Relaxed structures: Fm-3m ZrN(100) on Pmn21 AgCd2GaS4(100)

9 cells of ZrN(100) on 2 of AgCd2GaS4(100), with [01-1] along [01-1]; the film is strained by +0.5% and −3.8% in the plane and +0.8% along its normal. The learned potential PET-MAD placed the film on the substrate, for up to three pairs of terminations. DFT then relaxed up to 6 Å on each side of the interface, with the rest of the substrate held and the rest of the film rigid, and the same atoms of each slab alone.

The interface (12 Ag, 24 Cd, 12 Ga, 54 N, 48 S and 54 Zr atoms), relaxed in r2SCAN+rVV10:
204
Lattice="6.6091 6.9023 0 -6.6091 6.9023 0 0 0 50.4" pbc="T T F"
S -3.925 4.896 6.688
S 2.685 4.896 6.688
S -0.669 2.275 7.247
S -0.669 9.177 7.247
Cd 0.461 4.504 7.543
Cd 0.461 11.406 7.543
Cd -3.073 9.73 7.617
Cd 3.536 9.73 7.617
Ag -3.375 5.634 9.033
Ag 3.234 5.634 9.033
Ga 0.045 1.249 9.129
S -0.772 6.006 9.14
S -4.268 8.111 9.126
S 2.342 8.111 9.126
Ga 0.045 8.152 9.129
S -0.772 12.908 9.14
S -0.717 2.262 11.044
S -0.717 9.165 11.044
Cd 0.034 4.694 11.147
Cd 0.034 11.596 11.147
Cd -3.259 9.117 11.205
Cd 3.35 9.117 11.205
S -4.028 4.654 11.303
S 2.581 4.654 11.303
Ag 0.008 1.112 13.205
Ga -3.293 5.688 13.205
S -1.018 5.676 13.205
Ga 3.316 5.688 13.205
S -4.067 7.831 13.205
S 2.542 7.831 13.205
Ag 0.008 8.015 13.205
S -1.018 12.578 13.205
S -4.042 4.667 15.101
S 2.567 4.667 15.101
Cd -3.274 9.146 15.216
Cd 3.335 9.146 15.216
Cd 0.03 4.659 15.261
Cd 0.03 11.561 15.261
S -0.737 2.236 15.376
S -0.737 9.138 15.376
Ga 0.011 1.214 17.272
Ag -3.297 5.79 17.272
Ag 3.312 5.79 17.272
S -0.762 5.974 17.272
S -4.323 8.129 17.272
Ga 0.011 8.116 17.272
S 2.287 8.129 17.272
S -0.762 12.876 17.272
S -0.737 2.236 19.168
S -0.737 9.138 19.168
Cd 0.03 4.659 19.284
Cd -3.274 9.146 19.328
Cd 3.335 9.146 19.328
Cd 0.03 11.561 19.284
S -4.042 4.667 19.444
S 2.567 4.667 19.444
Ag 0.008 1.112 21.34
Ga -3.293 5.688 21.34
S -1.018 5.676 21.34
Ga 3.316 5.688 21.34
S -4.067 7.831 21.34
S 2.542 7.831 21.34
Ag 0.008 8.015 21.34
S -1.018 12.578 21.34
S -4.042 4.667 23.236
S 2.567 4.667 23.236
Cd 0.03 4.659 23.396
Cd -3.274 9.146 23.351
Cd 3.335 9.146 23.351
Cd 0.03 11.561 23.396
S -0.737 2.236 23.511
S -0.737 9.138 23.511
Ag 3.39 5.974 25.244
Ag -3.231 5.831 25.332
Ga 0.023 1.236 25.416
S -0.714 5.971 25.427
S -4.316 8.127 25.4
Ga 0.027 8.126 25.401
S -0.716 12.889 25.425
S 2.3 8.23 25.462
S -0.767 9.223 27.239
S 2.585 4.669 27.284
S -0.679 2.182 27.393
Cd 0.071 4.634 27.462
S -3.979 4.704 27.475
Cd -3.315 9.15 27.469
Cd 0.103 11.62 27.461
Cd 3.377 9.194 27.564
Ag 0.408 7.987 29.029
Ag 0.154 0.569 29.255
Ga 2.883 5.192 29.479
Ga -3.232 5.541 29.512
S -0.864 5.878 29.462
S -3.922 7.84 29.565
S 2.786 7.84 29.611
S -1.169 12.185 29.614
Zr 4.055 6.627 31.866
Zr -4.756 6.611 31.995
Zr -0.377 6.572 32.006
N -0.382 8.892 32.035
Zr 1.852 8.854 32.029
Zr -0.396 11.234 32.043
Zr -2.598 4.317 32.069
Zr 1.862 4.335 32.087
Zr -2.61 8.868 32.058
Zr -0.361 2.02 32.184
N 1.818 2.043 32.215
N -0.362 4.268 32.173
N 4.036 4.272 32.201
N -2.551 6.613 32.214
N 1.825 6.589 32.206
N 6.258 6.623 32.214
N 4.063 8.941 32.167
N 1.787 11.16 32.154
N -0.37 2.003 34.337
N -2.577 4.298 34.314
N 1.833 4.305 34.343
N -4.781 6.602 34.291
N -0.367 6.607 34.309
N 4.043 6.609 34.283
N -2.562 8.899 34.301
N 1.825 8.899 34.306
N -0.37 11.188 34.329
Zr 1.849 2.009 34.446
Zr -0.371 4.325 34.447
Zr 4.039 4.309 34.425
Zr -2.571 6.596 34.436
Zr 1.844 6.602 34.427
Zr 6.235 6.589 34.424
Zr -0.367 8.895 34.395
Zr 4.021 8.899 34.434
Zr 1.824 11.192 34.417
Zr -0.37 2.001 36.706
N 1.833 2.001 36.706
Zr -2.573 4.301 36.706
N -0.37 4.301 36.706
Zr 1.833 4.301 36.706
N 4.036 4.301 36.706
Zr -4.776 6.602 36.706
N -2.573 6.602 36.706
Zr -0.37 6.602 36.706
N 1.833 6.602 36.706
Zr 4.036 6.602 36.706
N 6.239 6.602 36.706
Zr -2.573 8.903 36.706
N -0.37 8.903 36.706
Zr 1.833 8.903 36.706
N 4.036 8.903 36.706
Zr -0.37 11.204 36.706
N 1.833 11.204 36.706
N -0.37 2.001 39.014
Zr 1.833 2.001 39.014
N -2.573 4.301 39.014
Zr -0.37 4.301 39.014
N 1.833 4.301 39.014
Zr 4.036 4.301 39.014
N -4.776 6.602 39.014
Zr -2.573 6.602 39.014
N -0.37 6.602 39.014
Zr 1.833 6.602 39.014
N 4.036 6.602 39.014
Zr 6.239 6.602 39.014
N -2.573 8.903 39.014
Zr -0.37 8.903 39.014
N 1.833 8.903 39.014
Zr 4.036 8.903 39.014
N -0.37 11.204 39.014
Zr 1.833 11.204 39.014
Zr -0.372 1.999 41.303
N 1.833 1.999 41.335
Zr -2.575 4.3 41.303
N -0.37 4.3 41.335
Zr 1.831 4.3 41.303
N 4.036 4.3 41.335
Zr -4.778 6.601 41.303
N -2.573 6.6 41.335
Zr -0.372 6.601 41.303
N 1.833 6.6 41.335
Zr 4.034 6.601 41.303
N 6.239 6.6 41.335
Zr -2.575 8.902 41.303
N -0.37 8.901 41.335
Zr 1.831 8.902 41.303
N 4.036 8.901 41.335
Zr -0.372 11.202 41.303
N 1.833 11.202 41.335
Zr 1.832 2 43.503
Zr -0.371 4.301 43.503
Zr 4.035 4.301 43.503
Zr -2.574 6.601 43.503
Zr 1.832 6.601 43.503
Zr 6.238 6.601 43.503
Zr -0.371 8.902 43.503
Zr 4.035 8.902 43.503
Zr 1.832 11.203 43.503
N -0.37 2 43.724
N -2.573 4.301 43.724
N 1.833 4.301 43.724
N -4.776 6.601 43.724
N -0.37 6.601 43.724
N 4.036 6.601 43.724
N -2.573 8.902 43.724
N 1.833 8.902 43.724
N -0.37 11.203 43.724

The strained slab of Fm-3m ZrN(100) alone (54 N and 54 Zr atoms), relaxed in r2SCAN+rVV10:
108
Lattice="6.6091 6.9023 0 -6.6091 6.9023 0 0 0 25.6" pbc="T T F"
N 1.84 2 6.985
N -0.363 4.3 6.985
N 4.043 4.3 6.985
N -2.566 6.601 6.985
N 1.84 6.601 6.985
N 6.246 6.601 6.985
N -0.363 8.902 6.985
N 4.043 8.902 6.985
N 1.84 11.203 6.985
Zr -0.363 2 7.164
Zr -2.566 4.301 7.164
Zr 1.84 4.301 7.164
Zr -4.769 6.601 7.164
Zr -0.363 6.601 7.164
Zr 4.043 6.601 7.164
Zr -2.566 8.902 7.164
Zr 1.84 8.902 7.164
Zr -0.363 11.203 7.164
N -0.363 2 9.333
N -2.566 4.3 9.333
N 1.84 4.301 9.333
N -4.769 6.601 9.333
N -0.363 6.601 9.333
N 4.043 6.601 9.333
N -2.566 8.902 9.333
N 1.84 8.902 9.333
N -0.363 11.203 9.333
Zr 1.84 2 9.384
Zr -0.363 4.301 9.384
Zr 4.043 4.301 9.384
Zr -2.566 6.601 9.384
Zr 1.84 6.601 9.384
Zr 6.246 6.601 9.384
Zr -0.363 8.902 9.384
Zr 4.043 8.902 9.384
Zr 1.84 11.203 9.384
Zr -0.363 2 11.646
N 1.84 2 11.646
Zr -2.566 4.301 11.646
N -0.363 4.301 11.646
Zr 1.84 4.301 11.646
N 4.043 4.301 11.646
Zr -4.769 6.601 11.646
N -2.566 6.601 11.646
Zr -0.363 6.601 11.646
N 1.84 6.601 11.646
Zr 4.043 6.601 11.646
N 6.246 6.601 11.646
Zr -2.566 8.902 11.646
N -0.363 8.902 11.646
Zr 1.84 8.902 11.646
N 4.043 8.902 11.646
Zr -0.363 11.203 11.646
N 1.84 11.203 11.646
N -0.363 2 13.954
Zr 1.84 2 13.954
N -2.566 4.301 13.954
Zr -0.363 4.301 13.954
N 1.84 4.301 13.954
Zr 4.043 4.301 13.954
N -4.769 6.601 13.954
Zr -2.566 6.601 13.954
N -0.363 6.601 13.954
Zr 1.84 6.601 13.954
N 4.043 6.601 13.954
Zr 6.246 6.601 13.954
N -2.566 8.902 13.954
Zr -0.363 8.902 13.954
N 1.84 8.902 13.954
Zr 4.043 8.902 13.954
N -0.363 11.203 13.954
Zr 1.84 11.203 13.954
Zr -0.365 1.998 16.243
Zr -2.567 4.299 16.243
Zr 1.839 4.299 16.243
Zr -4.771 6.6 16.243
Zr -0.364 6.6 16.243
Zr 4.042 6.6 16.243
Zr -2.567 8.901 16.243
Zr 1.839 8.901 16.243
Zr -0.364 11.201 16.243
N 1.84 1.998 16.275
N -0.363 4.299 16.275
N 4.043 4.299 16.275
N -2.566 6.599 16.275
N 1.84 6.599 16.275
N 6.246 6.599 16.275
N -0.363 8.9 16.275
N 4.043 8.9 16.275
N 1.84 11.201 16.275
Zr 1.84 1.999 18.443
Zr -0.363 4.3 18.443
Zr 4.043 4.3 18.443
Zr -2.567 6.6 18.443
Zr 1.84 6.601 18.443
Zr 6.246 6.601 18.443
Zr -0.363 8.901 18.443
Zr 4.043 8.901 18.443
Zr 1.84 11.202 18.443
N -0.363 1.999 18.664
N -2.566 4.3 18.664
N 1.841 4.3 18.664
N -4.769 6.601 18.664
N -0.362 6.601 18.664
N 4.044 6.601 18.664
N -2.565 8.901 18.664
N 1.841 8.901 18.664
N -0.362 11.202 18.664

The interface (12 Ag, 24 Cd, 12 Ga, 54 N, 48 S and 54 Zr atoms), relaxed in r2SCAN+rVV10:
204
Lattice="6.6091 6.9023 0 -6.6091 6.9023 0 0 0 50.4" pbc="T T F"
S -4.349 8.338 6.809
S 2.26 8.338 6.809
S -0.699 5.937 6.905
S -0.699 12.839 6.905
Ga 0.283 0.88 7.536
Ag -3.08 6.31 7.518
Ag 3.529 6.31 7.518
Ga 0.283 7.782 7.536
Cd 0.031 4.655 8.939
Cd 0.031 11.557 8.939
S -0.746 2.232 8.989
Cd -3.31 9.129 8.962
S -0.746 9.135 8.989
Cd 3.299 9.129 8.962
S -4.037 4.667 9.192
S 2.572 4.667 9.192
S -1.01 5.622 11.061
Ga -3.289 5.684 11.085
Ga 3.32 5.684 11.085
S -4.026 7.848 11.058
S 2.583 7.848 11.058
S -1.01 12.524 11.061
Ag 0.047 1.029 11.15
Ag 0.047 7.931 11.15
S -4.042 4.667 12.977
S 2.567 4.667 12.977
Cd 0.03 4.659 13.137
Cd -3.274 9.146 13.092
Cd 3.335 9.146 13.092
Cd 0.03 11.561 13.137
S -0.737 2.236 13.252
S -0.737 9.138 13.252
Ga 0.011 1.214 15.148
Ag -3.297 5.79 15.148
Ag 3.312 5.79 15.148
S -0.762 5.974 15.148
S -4.323 8.129 15.148
Ga 0.011 8.116 15.148
S 2.287 8.129 15.148
S -0.762 12.876 15.148
S -0.737 2.236 17.044
S -0.737 9.138 17.044
Cd 0.03 4.659 17.159
Cd -3.274 9.146 17.204
Cd 3.335 9.146 17.204
Cd 0.03 11.561 17.159
S -4.042 4.667 17.319
S 2.567 4.667 17.319
Ag 0.008 1.112 19.216
Ga -3.293 5.688 19.216
S -1.018 5.676 19.216
Ga 3.316 5.688 19.216
S -4.067 7.831 19.216
S 2.542 7.831 19.216
Ag 0.008 8.015 19.216
S -1.018 12.578 19.216
S -4.042 4.667 21.112
S 2.567 4.667 21.112
Cd -3.274 9.146 21.227
Cd 3.335 9.146 21.227
Cd 0.03 4.659 21.272
Cd 0.03 11.561 21.272
S -0.737 2.236 21.387
S -0.737 9.138 21.387
Ga 0.011 1.214 23.283
Ag -3.297 5.79 23.283
Ag 3.312 5.79 23.283
S -0.762 5.974 23.283
S -4.323 8.129 23.283
Ga 0.011 8.116 23.283
S 2.287 8.129 23.283
S -0.762 12.876 23.283
S -0.68 9.247 25.15
S -0.741 2.167 25.22
Cd 0.102 4.527 25.157
Cd -3.168 9.268 25.239
Cd 3.348 9.043 25.358
Cd 0.02 11.715 25.383
S -4.048 4.551 25.503
S 2.586 4.704 25.509
S -4.39 7.747 26.822
S -0.901 6.007 26.918
Ga -3.154 5.891 27.103
S 2.505 7.799 27.37
Ga 3.2 5.641 27.51
Ag 0.014 8.374 27.506
Ag -0.266 0.974 27.619
S -1.123 12.379 27.568
Cd -0.453 4.664 28.923
Cd -4.276 8.375 29.224
Cd 2.673 9.634 29.22
S -3.282 5.359 29.338
S 2.162 4.644 29.358
Cd -0.067 10.818 29.368
S -1.244 2.371 29.453
S -1.553 8.608 29.508
Zr -3.009 9.992 31.429
Zr -0.808 3.102 31.941
Zr -3.007 5.411 31.924
Zr 1.455 5.412 31.943
Zr -0.836 7.782 31.892
N -0.777 5.418 31.953
N 3.639 5.424 32.041
Zr -5.191 7.741 32.016
N 1.382 7.707 32.011
Zr 3.611 7.775 32.018
Zr 1.384 10.054 31.961
Zr -0.796 12.333 32.037
N 1.445 3.144 32.086
N -3.007 3.165 32.071
N -5.193 5.47 32.095
N -2.998 7.74 32.119
N 5.824 7.681 32.092
N -0.878 9.993 32.166
N -0.785 3.127 34.23
N -2.991 5.44 34.239
N 1.405 5.438 34.217
N -5.202 7.737 34.249
N -0.789 7.713 34.249
N 3.603 7.733 34.199
N 1.395 10.032 34.246
N -0.791 12.328 34.242
Zr 1.435 3.142 34.322
Zr -3.001 3.152 34.338
Zr -5.185 5.43 34.344
Zr -0.793 5.424 34.312
Zr 3.606 5.396 34.34
Zr 1.392 7.73 34.316
Zr -2.986 7.754 34.333
N -3.005 10.032 34.306
Zr -0.834 10.012 34.323
Zr -0.796 0.84 34.361
Zr -0.795 3.13 36.619
N 1.408 3.13 36.619
Zr -2.998 5.431 36.619
N -0.795 5.431 36.619
Zr 1.408 5.431 36.619
N 3.611 5.431 36.619
Zr -5.201 7.731 36.619
N -2.998 7.731 36.619
Zr -0.795 7.731 36.619
N 1.408 7.731 36.619
Zr 3.611 7.731 36.619
N 5.814 7.731 36.619
Zr -2.998 10.032 36.619
N -0.795 10.032 36.619
Zr 1.408 10.032 36.619
N 3.611 10.032 36.619
Zr -0.795 12.333 36.619
N 1.408 12.333 36.619
N -0.795 3.13 38.927
Zr 1.408 3.13 38.927
N -2.998 5.431 38.927
Zr -0.795 5.431 38.927
N 1.408 5.431 38.927
Zr 3.611 5.431 38.927
N -5.201 7.731 38.927
Zr -2.998 7.731 38.927
N -0.795 7.731 38.927
Zr 1.408 7.731 38.927
N 3.611 7.731 38.927
Zr 5.814 7.731 38.927
N -2.998 10.032 38.927
Zr -0.795 10.032 38.927
N 1.408 10.032 38.927
Zr 3.611 10.032 38.927
N -0.795 12.333 38.927
Zr 1.408 12.333 38.927
Zr -0.797 3.128 41.215
N 1.408 3.128 41.248
Zr -3 5.429 41.215
N -0.796 5.429 41.248
Zr 1.406 5.429 41.215
N 3.611 5.429 41.248
Zr -5.203 7.73 41.215
N -2.998 7.729 41.248
Zr -0.797 7.73 41.215
N 1.408 7.729 41.248
Zr 3.609 7.73 41.215
N 5.814 7.73 41.248
Zr -3 10.031 41.215
N -0.795 10.03 41.248
Zr 1.406 10.031 41.215
N 3.611 10.03 41.248
Zr -0.797 12.331 41.215
N 1.408 12.331 41.248
Zr 1.407 3.129 43.416
Zr -0.796 5.43 43.416
Zr 3.61 5.43 43.416
Zr -2.999 7.731 43.416
Zr 1.407 7.731 43.416
Zr 5.813 7.731 43.416
Zr -0.796 10.031 43.416
Zr 3.61 10.031 43.416
Zr 1.407 12.332 43.416
N -0.795 3.129 43.637
N -2.998 5.43 43.637
N 1.408 5.43 43.637
N -5.201 7.731 43.637
N -0.795 7.731 43.637
N 3.611 7.731 43.637
N -2.998 10.031 43.637
N 1.408 10.031 43.637
N -0.795 12.332 43.637
